Relaxed crystal structures

Sr2SiP4 (I-42d), relaxed in r2SCAN+rVV10:
{"group": "I-42d", "cell": {"a": 9.707, "c": 7.022}, "sites": [["Sr", "8d", 0.3765, 0.25, 0.125], ["Si", "4a", 0, 0, 0], ["P", "16e", 0.0655, 0.1555, 0.2125]]}

SiC (P63mc), relaxed in r2SCAN+rVV10:
{"group": "P6_3mc", "cell": {"a": 3.076, "c": 15.093}, "sites": [["Si", "2a", 0, 0, 0], ["Si", "2b", "1/3", "2/3", 0.1667], ["Si", "2b", "1/3", "2/3", 0.8332], ["C", "2a", 0, 0, 0.1254], ["C", "2b", "1/3", "2/3", 0.2917], ["C", "2b", "1/3", "2/3", 0.9582]]}

GeSi (F-43m), relaxed in r2SCAN+rVV10:
{"group": "F-43m", "cell": {"a": 5.532}, "sites": [["Si", "4a", 0, 0, 0], ["Ge", "4c", 0.25, 0.25, 0.25]]}

Ge4Si (I41/a), relaxed in r2SCAN+rVV10:
{"group": "I4_1/a", "origin": 1, "cell": {"a": 8.859, "c": 5.605}, "sites": [["Si", "4a", 0, 0, 0], ["Ge", "16f", 0.1983, 0.4016, 0.0047]]}

Ge11Si3 (R3), relaxed in r2SCAN+rVV10:
{"group": "R3", "cell": {"a": 10.478, "c": 9.7}, "sites": [["Ge", "3a", 0, 0, 0.125], ["Ge", "3a", 0, 0, 0.8734], ["Si", "9b", 0.1427, 0.4292, 0.1217], ["Ge", "9b", 0.8574, 0.5719, 0.1208], ["Ge", "9b", 0.1384, 0.4272, 0.8745], ["Ge", "9b", 0.8549, 0.568, 0.8685]]}

ZnSiAs2 (I-42d), relaxed in r2SCAN+rVV10:
{"group": "I-42d", "cell": {"a": 5.586, "c": 10.893}, "sites": [["Zn", "4a", 0, 0, 0], ["Si", "4b", 0, 0, 0.5], ["As", "8d", 0.2623, 0.25, 0.125]]}

GeSi (P63mc), relaxed in r2SCAN+rVV10:
{"group": "P6_3mc", "cell": {"a": 3.894, "c": 6.44}, "sites": [["Si", "2b", "1/3", "2/3", 0], ["Ge", "2b", "1/3", "2/3", 0.3739]]}

Ge7Si5 (P31m), relaxed in r2SCAN+rVV10:
{"group": "P31m", "cell": {"a": 6.768, "c": 6.463}, "sites": [["Ge", "1a", 0, 0, 0], ["Si", "2b", "1/3", "2/3", -0.0009], ["Ge", "1a", 0, 0, 0.38], ["Ge", "2b", "1/3", "2/3", 0.3719], ["Si", "3c", 0.3348, 0, 0.4991], ["Ge", "3c", 0.3388, 0, 0.8716]]}

Ge3Si (P3m1), relaxed in r2SCAN+rVV10:
{"group": "P3m1", "cell": {"a": 3.936, "c": 6.509}, "sites": [["Ge", "1b", "1/3", "2/3", 0], ["Ge", "1b", "1/3", "2/3", 0.3778], ["Si", "1c", "2/3", "1/3", 0.4991], ["Ge", "1c", "2/3", "1/3", 0.8691]]}

GeSi (P-6m2), relaxed in r2SCAN:
{"group": "P-6m2", "cell": {"a": 3.907, "c": 6.454}, "sites": [["Si", "2h", "1/3", "2/3", 0.1834], ["Ge", "2i", "2/3", "1/3", 0.309]]}

GeSi (P63mc), relaxed in r2SCAN:
{"group": "P6_3mc", "cell": {"a": 3.912, "c": 12.853}, "sites": [["Si", "2a", 0, 0, 0], ["Si", "2b", "1/3", "2/3", 0.2491], ["Ge", "2a", 0, 0, 0.1864], ["Ge", "2b", "1/3", "2/3", 0.4373]]}

GeSi (P63mc), relaxed in r2SCAN:
{"group": "P6_3mc", "cell": {"a": 3.915, "c": 19.253}, "sites": [["Si", "2a", 0, 0, 0], ["Si", "2b", "1/3", "2/3", 0.1675], ["Si", "2b", "1/3", "2/3", 0.8336], ["Ge", "2a", 0, 0, 0.1257], ["Ge", "2b", "1/3", "2/3", 0.292], ["Ge", "2b", "1/3", "2/3", 0.9581]]}

GeSi (P63mc), relaxed in r2SCAN+rVV10:
{"group": "P6_3mc", "cell": {"a": 3.902, "c": 12.822}, "sites": [["Si", "2a", 0, 0, 0], ["Si", "2b", "1/3", "2/3", 0.2492], ["Ge", "2a", 0, 0, 0.1864], ["Ge", "2b", "1/3", "2/3", 0.4373]]}
